Relaxed point defects in Hg3CdSe4 (Pmn21)

Each is one defect in a periodic cell, named by the atoms that it adds and removes. Nearby atoms may have rearranged, and its site needn't be the most stable one. Unless it was free, the lattice is the bulk crystal's, which may come from another functional.

One Se vacancy (Cd6Hg18Se23, charge -2), relaxed in r2SCAN+rVV10:
47
Lattice="0 7.5079 -7.0987 8.6683 0 -7.0987 -8.6683 -7.5079 -7.0987" pbc="T T T"
Cd 0.053 -1.088 -17.824
Hg 2.035 2.368 -17.842
Se -2.142 -2.343 -16.929
Se 0.051 1.226 -16.531
Hg -1.301 -2.545 -14.259
Hg 1.418 -2.505 -14.259
Hg -0.017 -6.37 -14.204
Cd 4.194 1.169 -14.21
Hg 6.466 4.959 -14.244
Cd -4.235 1.22 -14.147
Se -3.938 -1.345 -13.529
Se 3.922 -1.359 -13.395
Se -1.996 2.42 -13.414
Se 1.967 2.364 -13.428
Se -2.175 -5.062 -13.326
Hg -0.022 0.137 -12.992
Hg -4.205 -1.143 -10.892
Hg 4.258 -1.131 -10.752
Hg -2.197 2.621 -10.8
Hg 2.265 2.643 -10.845
Hg -1.899 -5.067 -10.675
Hg 6.55 2.668 -10.667
Hg 4.362 6.447 -10.731
Hg -6.407 -4.809 -10.631
Cd -0.023 -0.99 -10.418
Se 2.079 -2.48 -9.879
Se -2.125 -2.461 -9.797
Se -6.417 -2.309 -9.833
Se -4.318 1.317 -9.781
Se 4.348 1.351 -9.757
Se 2.186 5.123 -9.817
Se -4.271 -6.114 -9.734
Se 0.025 1.538 -9.637
Hg 1.989 -2.656 -7.21
Hg -2.538 -2.626 -7.117
Cd 4.325 1.189 -7.094
Hg 2.428 5.001 -7.135
Hg -0.029 1.191 -7.005
Se -6.464 -5.078 -6.29
Se 4.23 -1.331 -6.292
Se 0.084 6.116 -6.281
Se -0.172 -1.338 -6.243
Se -2.285 2.436 -6.235
Se 2.193 2.487 -6.208
Cd 0.004 -1.16 -3.599
Se -2.212 -2.372 -2.725
Se 0.044 1.34 -2.706

One Se vacancy (Cd6Hg18Se23, charge -1, atomic moments summing to 0.7 μB), relaxed in r2SCAN+rVV10:
47
Lattice="0 7.5079 -7.0987 8.6683 0 -7.0987 -8.6683 -7.5079 -7.0987" pbc="T T T"
Cd 0.028 -1.085 -17.83
Hg 2.023 2.388 -17.832
Se -2.117 -2.368 -16.862
Se 0.041 1.224 -16.534
Hg -0.032 -6.377 -14.225
Hg -1.409 -2.419 -14.168
Hg 1.473 -2.422 -14.204
Cd 4.222 1.137 -14.178
Cd -4.297 1.271 -14.159
Hg 6.452 4.953 -14.235
Se -4.029 -1.292 -13.48
Se -2.005 2.347 -13.399
Se 1.98 2.32 -13.406
Se -2.138 -4.976 -13.333
Hg 0.012 0.145 -13.285
Hg -4.254 -1.119 -10.833
Hg 4.288 -1.132 -10.755
Hg -2.251 2.627 -10.796
Hg 2.302 2.632 -10.819
Hg -1.911 -5.075 -10.672
Hg 6.563 2.658 -10.679
Hg 4.38 6.427 -10.694
Hg -6.427 -4.824 -10.623
Cd -0.017 -1.052 -10.434
Se 2.107 -2.485 -9.872
Se -2.146 -2.47 -9.825
Se -6.477 -2.327 -9.778
Se -4.35 1.327 -9.753
Se 0.014 1.472 -9.761
Se -2.201 5.114 -9.816
Se 2.193 5.104 -9.815
Se -4.277 -6.116 -9.742
Se 4.373 1.336 -9.746
Hg 2.018 -2.659 -7.193
Hg -2.396 -2.644 -7.128
Hg -0.02 1.186 -7.109
Cd 4.348 1.229 -7.08
Hg 2.388 4.97 -7.14
Se -6.531 -4.988 -6.289
Se -4.656 -1.409 -6.298
Se 4.247 -1.306 -6.268
Se 0.066 6.132 -6.276
Se -0.128 -1.33 -6.242
Se -2.254 2.425 -6.247
Se 2.177 2.474 -6.208
Cd 0.009 -1.178 -3.588
Se 0.041 1.32 -2.709

Cd in place of one Se atom (Cd7Hg18Se23, charge +4), relaxed in r2SCAN+rVV10:
48
Lattice="0 7.5079 -7.0987 8.6683 0 -7.0987 -8.6683 -7.5079 -7.0987" pbc="T T T"
Cd -0.048 -1.301 -18.391
Hg 2.256 2.594 -17.683
Se 0.03 1.154 -16.9
Se -2.028 -2.416 -16.704
Cd 0.008 -1.184 -15.518
Hg 0.034 -6.255 -14.49
Hg 6.332 4.881 -14.416
Cd -4.385 1.168 -14.271
Cd 4.377 1.166 -14.297
Hg -0.038 1.843 -14.267
Hg -2.879 -2.959 -14.06
Se -2.108 -5.228 -13.272
Se -4.588 -1.265 -13.296
Se 2.24 2.351 -13.275
Se -2.288 2.382 -13.23
Se 4.385 6.152 -13.19
Hg -4.055 -1.101 -10.729
Hg 6.496 2.496 -10.684
Hg -2.153 -4.956 -10.636
Hg -6.498 -4.765 -10.618
Hg -2.07 2.607 -10.553
Hg 2.244 2.575 -10.618
Hg 4.458 6.422 -10.556
Hg 4.27 -1.079 -10.54
Se 2.247 5.102 -9.885
Se -4.365 -6.108 -9.756
Cd -0.007 -1.191 -9.836
Se -4.278 1.315 -9.788
Se -6.548 -2.237 -9.729
Se 0.059 1.374 -9.681
Se -2.208 -2.537 -9.611
Se 2.207 -2.488 -9.637
Se 4.358 1.372 -9.628
Hg 2.067 4.681 -7.329
Hg -6.003 -2.913 -7.149
Cd 4.313 1.077 -7.01
Hg -0.054 1.311 -6.998
Hg -2.227 -2.563 -6.858
Hg 2.231 -2.604 -6.929
Se -0.051 6.183 -6.681
Se 0.009 -1.285 -6.282
Se -2.251 2.497 -6.202
Se -6.561 -5.174 -6.142
Se -4.385 -1.225 -6.12
Se 2.209 2.404 -6.136
Cd 0.06 -1.214 -3.632
Se 0.046 1.324 -2.857
Se -2.171 -2.374 -2.808

Cd in place of one Se atom (Cd7Hg18Se23, charge -2), relaxed in r2SCAN+rVV10:
48
Lattice="0 7.5079 -7.0987 8.6683 0 -7.0987 -8.6683 -7.5079 -7.0987" pbc="T T T"
Cd -0.052 -1.249 -17.601
Se -2.198 -2.603 -16.899
Se 0.139 1.233 -16.819
Hg 2.42 -2.797 -14.265
Cd 4.308 1.04 -14.307
Hg 0.155 -6.292 -14.175
Hg -2.268 -2.628 -14.241
Hg -0.089 1.121 -14.193
Cd -4.348 1.203 -14.09
Hg 6.58 5.015 -14.064
Se -0.009 -1.44 -13.485
Se -4.379 -1.334 -13.281
Se 2.18 2.394 -13.342
Se -2.078 -5.086 -13.215
Se -2.168 2.453 -13.239
Hg 2.413 -0.614 -11.557
Cd -0.245 -1.331 -10.815
Hg -6.485 -4.991 -10.673
Hg 6.52 2.358 -10.704
Hg 2.185 2.522 -10.678
Hg 1.285 -3.684 -10.562
Hg -4.419 -0.949 -10.595
Hg 4.403 6.35 -10.637
Hg -2.042 -5.073 -10.528
Hg -2.304 2.36 -10.532
Se -6.506 -2.498 -9.782
Se -2.345 -2.483 -9.796
Se -0.058 1.161 -9.757
Se -4.672 1.505 -9.798
Se 2.161 5.016 -9.753
Se -2.097 4.962 -9.682
Se -4.341 -6.211 -9.648
Cd 4.229 -1.318 -9.559
Se 4.369 1.377 -9.474
Hg 2.671 -2.975 -8.012
Hg -1.914 -2.502 -7.123
Hg -0.14 0.91 -7.073
Hg 2.135 4.843 -7.111
Cd 4.38 1.218 -6.808
Se 0.376 -1.532 -6.283
Se -2.211 2.383 -6.255
Se -4.132 -1.399 -6.222
Se 2.072 2.352 -6.209
Se 4.322 -1.338 -6.147
Se 0.082 6.213 -6.073
Se -6.45 -5.108 -5.95
Cd -0.012 -1.305 -3.672
Se 0.031 1.166 -2.648

Cd in place of one Se atom (Cd7Hg18Se23, charge -4), relaxed in r2SCAN+rVV10:
48
Lattice="0 7.5079 -7.0987 8.6683 0 -7.0987 -8.6683 -7.5079 -7.0987" pbc="T T T"
Cd 0.134 -1.094 -17.971
Hg 2.06 2.586 -18.046
Se -1.994 -2.331 -16.811
Se 0.254 1.223 -16.613
Cd -0.233 -1.374 -14.819
Hg 2.238 4.537 -14.53
Hg -0.074 -6.233 -14.376
Cd -4.623 1.164 -14.155
Cd 4.241 1.365 -14.226
Hg 6.555 5.101 -14.099
Hg -1.263 0.771 -13.463
Hg 2.131 -1.527 -13.395
Se -4.159 -1.326 -13.416
Se 1.873 2.21 -13.422
Hg -1.461 -3.242 -13.168
Se -2.878 2.937 -13.051
Se -2.251 -5.922 -12.905
Cd -0.01 -1.168 -11.482
Hg 2.214 2.649 -10.871
Hg -4.493 -1.21 -10.773
Hg 4.551 6.359 -10.77
Hg -6.387 -4.707 -10.691
Hg 6.574 2.705 -10.67
Hg 4.425 -1.161 -10.629
Hg -2.118 2.512 -10.47
Hg -1.946 -5.081 -10.199
Se -2.061 -2.385 -10.005
Se 2.093 -2.349 -9.982
Se 0.072 1.151 -9.949
Se 2.257 5.093 -9.863
Se -4.42 1.328 -9.796
Se 4.354 1.401 -9.778
Se -4.346 -6.189 -9.727
Se -2.07 5.092 -9.707
Se -6.539 -2.364 -9.546
Hg -1.939 -2.562 -7.405
Hg -0.107 1.064 -7.29
Cd 4.216 1.132 -7.154
Hg 2.413 4.865 -7.184
Se -6.679 -4.815 -6.474
Se 0.204 6.192 -6.365
Se 0.204 -1.379 -6.287
Se 4.184 -1.44 -6.333
Se 2.077 2.391 -6.255
Se -2.16 2.517 -6.283
Se -3.873 -1.024 -6.184
Cd 0.049 -1.23 -3.653
Se 0.069 1.285 -2.832

Cd in place of one Se atom (Cd7Hg18Se23, charge +3, atomic moments summing to 0.5 μB), loosely relaxed in r2SCAN+rVV10:
48
Lattice="0 7.5079 -7.0987 8.6683 0 -7.0987 -8.6683 -7.5079 -7.0987" pbc="T T T"
Cd 0.026 -1.218 -18.203
Hg 2.213 2.559 -17.696
Se 0.033 1.149 -16.871
Se -2.015 -2.401 -16.753
Cd -0.07 -1.295 -15.084
Hg 0.05 -6.344 -14.475
Hg 6.348 4.889 -14.385
Cd -4.411 1.275 -14.278
Hg 2.39 -2.733 -14.214
Cd 4.373 1.14 -14.243
Hg -0.005 1.558 -14.174
Hg -2.759 -2.853 -14.093
Se -4.547 -1.207 -13.356
Se -2.068 -5.16 -13.286
Se 2.241 2.369 -13.266
Se -2.252 2.366 -13.241
Hg -4.147 -1.113 -10.755
Hg -6.474 -4.789 -10.664
Hg 6.527 2.554 -10.673
Hg -2.093 -4.981 -10.621
Hg 4.308 -1.079 -10.552
Hg -2.141 2.598 -10.554
Hg 2.259 2.568 -10.596
Hg 4.462 6.403 -10.591
Cd -0.003 -1.208 -10.019
Se 2.241 5.104 -9.887
Se -4.342 -6.117 -9.778
Se -6.532 -2.284 -9.773
Se 0.037 1.356 -9.753
Se -2.214 -2.518 -9.687
Se 2.21 -2.487 -9.695
Se -4.309 1.302 -9.748
Se 4.392 1.372 -9.637
Hg 2.079 4.752 -7.312
Hg -0.035 1.301 -7.057
Hg 2.194 -2.604 -6.98
Cd 4.366 1.126 -7.008
Hg -2.241 -2.612 -6.941
Se -0.051 6.162 -6.529
Se -0.025 -1.294 -6.311
Se -6.589 -5.096 -6.162
Se 2.216 2.418 -6.195
Se -2.227 2.479 -6.213
Se -4.388 -1.285 -6.129
Se 4.355 -1.337 -6.136
Cd 0.062 -1.213 -3.663
Se 0.061 1.311 -2.852
Se -2.148 -2.383 -2.786

Cd in place of one Se atom (Cd7Hg18Se23, charge -1, atomic moments summing to 0.6 μB), relaxed in r2SCAN+rVV10:
48
Lattice="0 7.5079 -7.0987 8.6683 0 -7.0987 -8.6683 -7.5079 -7.0987" pbc="T T T"
Cd -0.003 -1.188 -17.644
Se -2.194 -2.517 -16.963
Se 0.086 1.312 -16.853
Hg 2.446 -2.798 -14.367
Hg -2.247 -2.57 -14.311
Cd 4.22 1.1 -14.332
Hg -0.086 1.106 -14.216
Hg 0.095 -6.207 -14.143
Cd -4.446 1.257 -14.107
Hg 6.725 4.886 -14.009
Se 0.02 -1.444 -13.484
Se -2.165 -5.041 -13.277
Se -4.358 -1.286 -13.331
Se -2.205 2.438 -13.306
Se 2.122 2.378 -13.304
Se 2.16 -5.008 -12.999
Hg 2.489 -1.201 -11.433
Cd -0.238 -1.188 -10.85
Hg -6.512 -4.992 -10.714
Hg 2.192 2.379 -10.678
Hg 6.57 2.431 -10.654
Hg -2.126 -5.086 -10.607
Hg -4.302 -1.034 -10.646
Hg -2.311 2.433 -10.622
Hg 4.265 6.306 -10.642
Hg 1.861 -3.984 -10.219
Se -6.474 -2.48 -9.849
Se -2.204 -2.501 -9.81
Se -0.083 1.22 -9.755
Se -4.616 1.434 -9.843
Se 2.119 4.942 -9.8
Se -4.383 -6.224 -9.68
Se -2.099 4.945 -9.644
Se 4.364 1.347 -9.54
Cd 4.288 -1.309 -9.289
Hg 2.43 -2.802 -7.713
Hg 2.174 4.902 -7.152
Hg -1.968 -2.542 -7.109
Hg -0.175 0.971 -7.083
Cd 4.295 1.254 -6.865
Se 0.289 -1.477 -6.267
Se -4.169 -1.329 -6.27
Se 4.396 -1.337 -6.227
Se -2.27 2.348 -6.215
Se 2.019 2.399 -6.245
Se 0.118 6.275 -6.105
Cd -0.024 -1.286 -3.633
Se 0.03 1.179 -2.625

Cd in place of one Se atom (Cd7Hg18Se23, charge -3, atomic moments summing to 0.6 μB), loosely relaxed in r2SCAN+rVV10:
48
Lattice="0 7.5079 -7.0987 8.6683 0 -7.0987 -8.6683 -7.5079 -7.0987" pbc="T T T"
Cd 0.192 -1.108 -17.974
Hg 2.139 2.478 -18.018
Se -1.994 -2.291 -16.875
Se 0.291 1.165 -16.55
Cd -0.61 -1.336 -14.657
Hg -0.074 -6.326 -14.324
Cd 4.205 1.425 -14.225
Cd -4.682 1.224 -14.12
Hg 6.548 5.128 -14.096
Hg 1.976 -1.535 -13.57
Se 1.908 -4.788 -13.526
Se -4.139 -1.267 -13.434
Hg -1.333 0.952 -13.432
Se 1.811 2.216 -13.43
Hg -1.553 -3.473 -13.246
Se -2.939 3.072 -13.05
Se -2.257 -6.116 -12.804
Cd 0.109 -1.169 -11.41
Hg 2.295 2.684 -10.922
Hg -4.494 -1.208 -10.814
Hg 4.463 -1.198 -10.777
Hg 4.533 6.433 -10.817
Hg -6.372 -4.719 -10.664
Hg 6.593 2.685 -10.624
Hg -2.023 2.539 -10.524
Hg -1.871 -5.105 -10.154
Se -2 -2.404 -10.074
Se 2.161 -2.409 -10.002
Se 0.126 1.169 -9.931
Se 2.293 5.096 -9.853
Se -4.331 1.323 -9.796
Se 4.372 1.354 -9.789
Se -4.322 -6.165 -9.674
Se -2.066 5.11 -9.707
Se -6.483 -2.359 -9.543
Hg 2.16 -2.957 -7.435
Hg -1.891 -2.462 -7.445
Hg -0.129 1.144 -7.264
Cd 4.226 1.096 -7.168
Hg 2.49 4.844 -7.175
Se 0.243 6.113 -6.36
Se 4.158 -1.478 -6.342
Se 0.206 -1.32 -6.271
Se -4.003 -1.031 -6.322
Se 2.118 2.384 -6.229
Se -2.188 2.536 -6.246
Cd 0.077 -1.229 -3.628
Se 0.086 1.292 -2.783
